Relaxed surfaces of HfTaTe (P4/nmm)

Miller indices refer to the conventional cell with roughly a = 3.6 Å, c = 10.7 Å. A slab's termination, or an adsorbate's site, needn't be the most stable one. Unless it was free, the lattice is the bulk crystal's, which may come from another functional.

A (001) slab (2 Hf, 2 Ta and 2 Te atoms), relaxed in r2SCAN:
6
Lattice="3.6023 0 0 0 3.6023 0 0 0 22.5406" pbc="T T F"
Te 2.702 2.702 7.5
Hf 0.901 0.901 8.913
Ta 2.702 2.702 10.544
Ta 0.901 0.901 11.996
Hf 2.702 2.702 13.628
Te 0.901 0.901 15.041

A (001) slab with H added as an adsorbate (1 H, 8 Hf, 8 Ta and 8 Te atoms), relaxed in r2SCAN with the first 12 atoms held:
25
Lattice="7.2046 0 0 0 7.2046 0 0 0 22.5406" pbc="T T F"
Te 2.702 2.702 6.25
Te 6.304 2.702 6.25
Te 2.702 6.304 6.25
Te 6.304 6.304 6.25
Hf 0.901 0.901 7.663
Hf 4.503 0.901 7.663
Hf 0.901 4.503 7.663
Hf 4.503 4.503 7.663
Ta 2.702 2.702 9.294
Ta 6.304 2.702 9.294
Ta 2.702 6.304 9.294
Ta 6.304 6.304 9.294
Ta 0.883 0.883 10.715
Ta 4.52 0.883 10.716
Ta 0.883 4.52 10.716
Ta 4.52 4.52 10.717
Hf 6.304 6.304 12.341
Hf 6.305 2.701 12.381
Hf 2.701 6.305 12.381
Hf 2.7 2.7 12.462
Te 0.883 0.883 13.757
Te 4.519 0.884 13.756
Te 0.884 4.519 13.756
Te 4.518 4.518 13.755
H 2.699 2.699 14.324
